Relaxed structures from a DFT study of these cases:
- Hf in place of one Si atom in the top plane of the Ni/Si-terminated NiSi(111) surface; axes b < a < c
- Hf in place of one Si atom 0.3 Å below the Ni/Si-terminated NiSi(111) surface; axes b < a < c
- Hf in place of one Si atom 2.5 Å below the Ni/Si-terminated NiSi(111) surface; axes b < a < c
- Hf in place of one Si atom 4.9 Å below the Ni/Si-terminated NiSi(111) surface; axes b < a < c

They can include metastable forms, forms that only their symmetry keeps from distorting, and reference structures, such as a clean host or a free molecule. Many lattices were held, and may come from another functional. Learned potentials proposed many of the starting structures, and made any amorphous part.

A slab (1 Hf, 36 Ni and 39 Si atoms), relaxed in rev-vdW-DF2 with the first 26 atoms held:
76
Lattice="10.154 0 0 -0.47 7.5943 0 0 0 24.3" pbc="T T F"
Si 8.977 0.833 5.5
Si 3.665 4.63 5.5
Ni 1.128 0.699 5.714
Ni 5.97 4.496 5.714
Si 5.958 2.223 5.849
Si 0.646 6.02 5.849
Si 3.379 1.497 5.925
Si 8.221 5.294 5.925
Ni 8.209 3.022 6.06
Ni 2.897 6.819 6.06
Si 0.36 2.887 6.274
Si 5.202 6.684 6.274
Ni 7.278 0.711 7.01
Ni 1.966 4.508 7.01
Ni 4.285 3.147 7.279
Ni 9.127 6.944 7.279
Si 1.049 0.97 8.015
Si 5.891 4.768 8.015
Ni 3.354 0.836 8.229
Ni 8.196 4.633 8.229
Si 5.605 1.635 8.44
Si 8.184 2.361 8.365
Si 0.293 5.432 8.44
Si 2.872 6.158 8.365
Ni 0.281 3.159 8.575
Ni 5.123 6.956 8.575
Si 2.583 3.021 8.769
Si 7.429 6.819 8.774
Ni 4.187 4.648 9.544
Ni 9.509 0.85 9.554
Ni 6.498 3.291 9.809
Ni 1.179 7.088 9.813
Si 3.237 1.138 10.522
Si 8.086 4.939 10.521
Ni 5.56 0.997 10.728
Ni 0.244 4.798 10.765
Si 7.816 1.766 10.947
Si 0.228 2.519 10.893
Si 5.063 6.319 10.879
Si 2.497 5.574 10.957
Ni 2.459 3.309 11.085
Ni 7.319 7.096 11.091
Si 4.776 3.18 11.305
Si 9.639 6.978 11.346
Ni 6.371 4.81 12.035
Ni 1.556 1.022 12.068
Ni 8.683 3.452 12.263
Ni 3.391 7.249 12.265
Si 5.475 1.301 13.019
Si 0.125 5.041 13.11
Ni 7.773 1.143 13.255
Ni 2.436 4.946 13.264
Si 2.363 2.716 13.432
Si 7.253 6.471 13.397
Si 10.001 1.959 13.482
Si 4.66 5.719 13.482
Ni 4.664 3.453 13.594
Ni 9.52 7.249 13.642
Si 6.978 3.322 13.778
Si 1.686 7.081 13.792
Ni 3.703 1.159 14.389
Ni 8.527 4.959 14.551
Ni 5.51 7.409 14.779
Ni 0.735 3.577 14.946
Si 7.426 1.397 15.63
Ni 9.775 1.367 15.681
Ni 4.524 5.134 15.723
Si 2.202 5.206 15.734
Ni 1.12 7.318 15.934
Si 2.01 1.961 16.036
Si 4.457 2.822 15.973
Ni 6.623 3.607 15.961
Si 6.739 5.882 16.015
Si 9.043 6.756 15.987
Si 8.894 3.378 16.247
Hf 3.606 7.499 16.478

A slab (1 Hf, 36 Ni and 39 Si atoms), relaxed in rev-vdW-DF2 with the first 26 atoms held:
76
Lattice="10.154 0 0 -0.47 7.5943 0 0 0 24.3" pbc="T T F"
Si 8.977 0.833 5.5
Si 3.665 4.63 5.5
Ni 1.128 0.699 5.714
Ni 5.97 4.496 5.714
Si 5.958 2.223 5.849
Si 0.646 6.02 5.849
Si 3.379 1.497 5.925
Si 8.221 5.294 5.925
Ni 8.209 3.022 6.06
Ni 2.897 6.819 6.06
Si 0.36 2.887 6.274
Si 5.202 6.684 6.274
Ni 7.278 0.711 7.01
Ni 1.966 4.508 7.01
Ni 4.285 3.147 7.279
Ni 9.127 6.944 7.279
Si 1.049 0.97 8.015
Si 5.891 4.768 8.015
Ni 3.354 0.836 8.229
Ni 8.196 4.633 8.229
Si 5.605 1.635 8.44
Si 8.184 2.361 8.365
Si 0.293 5.432 8.44
Si 2.872 6.158 8.365
Ni 0.281 3.159 8.575
Ni 5.123 6.956 8.575
Si 2.584 3.021 8.778
Si 7.425 6.813 8.77
Ni 9.503 0.843 9.541
Ni 4.187 4.649 9.544
Ni 6.503 3.3 9.811
Ni 1.175 7.091 9.811
Si 3.222 1.138 10.529
Si 8.09 4.937 10.525
Ni 5.543 0.991 10.727
Ni 0.255 4.802 10.763
Si 7.802 1.755 10.926
Si 0.209 2.521 10.888
Si 2.504 5.573 10.946
Si 5.059 6.312 10.893
Ni 2.467 3.301 11.107
Ni 7.303 7.093 11.084
Si 4.789 3.176 11.294
Si 9.622 6.984 11.332
Ni 1.515 1.026 12.06
Ni 6.396 4.817 12.077
Ni 8.671 3.42 12.237
Ni 3.347 7.254 12.279
Si 5.429 1.273 13.041
Si 0.106 5.084 13.073
Ni 7.76 1.141 13.232
Ni 2.41 4.958 13.248
Si 2.373 2.689 13.441
Si 7.216 6.509 13.422
Si 9.973 1.956 13.534
Si 4.656 5.75 13.473
Ni 4.634 3.469 13.561
Ni 9.487 7.253 13.642
Si 6.93 3.23 13.77
Si 1.649 7.151 13.833
Ni 8.431 4.878 14.359
Ni 3.752 1.214 14.549
Ni 5.555 7.434 14.83
Ni 0.693 3.686 14.894
Si 7.645 1.321 15.669
Ni 9.985 1.28 15.747
Si 2.25 5.237 15.657
Ni 4.627 5.17 15.71
Si 4.517 2.934 15.927
Si 2.064 2.148 16.021
Ni 6.732 3.604 15.969
Si 6.859 5.929 16.023
Ni 1.553 7.498 16.03
Hf 9.59 6.104 16.146
Si 9.016 3.336 16.317
Si 3.762 7.213 16.26

A slab (1 Hf, 36 Ni and 39 Si atoms), relaxed in rev-vdW-DF2 with the first 26 atoms held:
76
Lattice="10.154 0 0 -0.47 7.5943 0 0 0 24.3" pbc="T T F"
Si 8.977 0.833 5.5
Si 3.665 4.63 5.5
Ni 1.128 0.699 5.714
Ni 5.97 4.496 5.714
Si 5.958 2.223 5.849
Si 0.646 6.02 5.849
Si 3.379 1.497 5.925
Si 8.221 5.294 5.925
Ni 8.209 3.022 6.06
Ni 2.897 6.819 6.06
Si 0.36 2.887 6.274
Si 5.202 6.684 6.274
Ni 7.278 0.711 7.01
Ni 1.966 4.508 7.01
Ni 4.285 3.147 7.279
Ni 9.127 6.944 7.279
Si 1.049 0.97 8.015
Si 5.891 4.768 8.015
Ni 3.354 0.836 8.229
Ni 8.196 4.633 8.229
Si 5.605 1.635 8.44
Si 8.184 2.361 8.365
Si 0.293 5.432 8.44
Si 2.872 6.158 8.365
Ni 0.281 3.159 8.575
Ni 5.123 6.956 8.575
Si 2.59 3.022 8.774
Si 7.429 6.827 8.792
Ni 9.507 0.851 9.551
Ni 4.196 4.673 9.582
Ni 6.473 3.291 9.804
Ni 1.202 7.094 9.786
Si 3.266 1.119 10.54
Si 8.052 4.923 10.528
Ni 0.227 4.775 10.664
Ni 5.581 1.022 10.817
Si 7.828 1.792 10.945
Si 0.229 2.521 10.872
Si 5.069 6.35 10.917
Si 2.479 5.591 10.986
Ni 2.48 3.286 11.061
Ni 7.343 7.102 11.137
Si 9.664 6.946 11.279
Si 4.785 3.197 11.363
Ni 1.523 0.984 12.006
Ni 6.363 4.83 12.061
Ni 8.718 3.466 12.286
Ni 3.373 7.271 12.347
Si 0.17 5.05 12.943
Ni 7.716 1.174 13.22
Si 5.442 1.296 13.158
Ni 2.503 4.84 13.175
Si -0.117 1.948 13.437
Si 2.548 2.496 13.403
Si 7.208 6.459 13.463
Ni 9.371 7.274 13.489
Si 4.676 5.801 13.592
Ni 4.708 3.517 13.664
Si 7.044 3.383 13.839
Hf 1.568 7.007 14.293
Ni 8.732 5.054 14.569
Ni 0.853 3.696 14.744
Ni 3.923 1.218 14.831
Ni 5.679 7.433 14.969
Si 2.87 4.7 15.49
Ni -0.024 1.421 15.638
Si 7.759 1.439 15.602
Ni 5.033 5.143 15.912
Si 2.166 2.253 15.995
Si 5.006 2.862 15.988
Ni 7.084 3.692 16.065
Si 7.169 6.009 16.095
Si 9.469 6.837 16.063
Si 9.284 3.436 16.249
Si 3.659 6.94 16.299
Ni 1.952 0.098 16.622

A slab (1 Hf, 36 Ni and 39 Si atoms), relaxed in rev-vdW-DF2 with the first 26 atoms held:
76
Lattice="10.154 0 0 -0.47 7.5943 0 0 0 24.3" pbc="T T F"
Si 8.977 0.833 5.5
Si 3.665 4.63 5.5
Ni 1.128 0.699 5.714
Ni 5.97 4.496 5.714
Si 5.958 2.223 5.849
Si 0.646 6.02 5.849
Si 3.379 1.497 5.925
Si 8.221 5.294 5.925
Ni 8.209 3.022 6.06
Ni 2.897 6.819 6.06
Si 0.36 2.887 6.274
Si 5.202 6.684 6.274
Ni 7.278 0.711 7.01
Ni 1.966 4.508 7.01
Ni 4.285 3.147 7.279
Ni 9.127 6.944 7.279
Si 1.049 0.97 8.015
Si 5.891 4.768 8.015
Ni 3.354 0.836 8.229
Ni 8.196 4.633 8.229
Si 5.605 1.635 8.44
Si 8.184 2.361 8.365
Si 0.293 5.432 8.44
Si 2.872 6.158 8.365
Ni 0.281 3.159 8.575
Ni 5.123 6.956 8.575
Si 2.587 3.032 8.78
Si 7.43 6.824 8.798
Ni 9.51 0.846 9.55
Ni 4.191 4.674 9.574
Ni 6.481 3.293 9.79
Ni 1.207 7.088 9.794
Si 3.261 1.14 10.531
Si 8.059 4.91 10.534
Ni 5.584 1.013 10.745
Ni 0.24 4.779 10.704
Si 7.825 1.781 10.944
Si 0.209 2.531 10.872
Si 5.051 6.351 10.91
Si 2.478 5.587 11.038
Ni 2.467 3.311 11.091
Ni 7.342 7.091 11.148
Si 4.775 3.185 11.318
Si 9.663 6.933 11.273
Ni 1.508 1.008 11.969
Ni 6.333 4.812 12.04
Ni 8.713 3.449 12.288
Ni 3.357 7.287 12.317
Si 5.476 1.297 13.041
Si 0.128 5.023 13.037
Ni 7.719 1.155 13.227
Ni 2.412 4.888 13.32
Si 2.476 2.561 13.433
Si 10.031 1.916 13.464
Si 7.113 6.437 13.457
Ni 9.263 7.223 13.461
Ni 4.701 3.505 13.602
Si 4.584 5.779 13.583
Si 7 3.324 13.791
Hf 1.479 7.218 14.195
Ni 8.586 4.958 14.539
Ni 3.925 1.245 14.589
Ni 0.838 3.569 14.897
Ni 5.599 7.415 14.938
Si 7.644 1.375 15.631
Ni 10.052 1.311 15.67
Si 2.42 5.031 15.792
Ni 4.728 5.179 15.863
Si 4.58 2.944 15.996
Ni 6.808 3.599 16.005
Si 9.268 6.719 15.964
Si 2.204 1.908 16.123
Si 6.963 5.896 16.065
Si 9.078 3.341 16.206
Si 3.612 7.191 16.246
Ni 1.321 7.194 16.615

A slab (1 Hf, 36 Ni and 39 Si atoms), relaxed in rev-vdW-DF2 with the first 26 atoms held:
76
Lattice="10.154 0 0 -0.47 7.5943 0 0 0 24.3" pbc="T T F"
Si 8.977 0.833 5.5
Si 3.665 4.63 5.5
Ni 1.128 0.699 5.714
Ni 5.97 4.496 5.714
Si 5.958 2.223 5.849
Si 0.646 6.02 5.849
Si 3.379 1.497 5.925
Si 8.221 5.294 5.925
Ni 8.209 3.022 6.06
Ni 2.897 6.819 6.06
Si 0.36 2.887 6.274
Si 5.202 6.684 6.274
Ni 7.278 0.711 7.01
Ni 1.966 4.508 7.01
Ni 4.285 3.147 7.279
Ni 9.127 6.944 7.279
Si 1.049 0.97 8.015
Si 5.891 4.768 8.015
Ni 3.354 0.836 8.229
Ni 8.196 4.633 8.229
Si 5.605 1.635 8.44
Si 8.184 2.361 8.365
Si 0.293 5.432 8.44
Si 2.872 6.158 8.365
Ni 0.281 3.159 8.575
Ni 5.123 6.956 8.575
Si 2.575 3.018 8.782
Si 7.432 6.792 8.758
Ni 9.477 0.85 9.445
Ni 4.157 4.628 9.538
Ni 6.508 3.275 9.823
Ni 1.175 7.098 9.805
Si 3.258 1.141 10.511
Si 8.075 4.896 10.518
Ni 5.526 0.992 10.748
Ni 0.23 4.773 10.804
Si 7.828 1.715 10.933
Si 0.286 2.428 10.897
Si 4.949 6.266 10.901
Si 2.441 5.576 10.987
Ni 7.079 7.032 10.995
Ni 2.489 3.315 11.103
Si 4.791 3.16 11.337
Hf 9.462 7.143 11.598
Ni 1.726 1.06 12.136
Ni 6.379 4.778 12.066
Ni 8.753 3.408 12.271
Ni 3.396 7.232 12.31
Si 5.503 1.243 13.087
Ni 7.841 1.046 13.185
Si 0.179 4.995 13.188
Ni 2.507 4.927 13.303
Si 2.468 2.708 13.487
Si 4.719 5.715 13.506
Si 7.257 6.409 13.49
Si -0.11 1.83 13.564
Ni 4.744 3.428 13.644
Si 7.063 3.239 13.763
Si 1.684 7.062 13.83
Ni 9.553 7.144 14.077
Ni 3.747 1.123 14.532
Ni 8.567 4.903 14.648
Ni 0.732 3.528 14.92
Ni 5.575 7.355 14.908
Si 7.583 1.318 15.631
Si 2.213 5.099 15.726
Ni 4.595 5.126 15.745
Ni 9.93 1.352 15.894
Ni 6.654 3.534 15.935
Si 4.432 2.892 15.98
Ni 1.306 7.312 16.037
Si 2.082 2.003 16.063
Si 6.886 5.826 16.103
Si 3.592 7.114 16.219
Si 8.922 3.333 16.304
Si 9.189 6.708 16.337
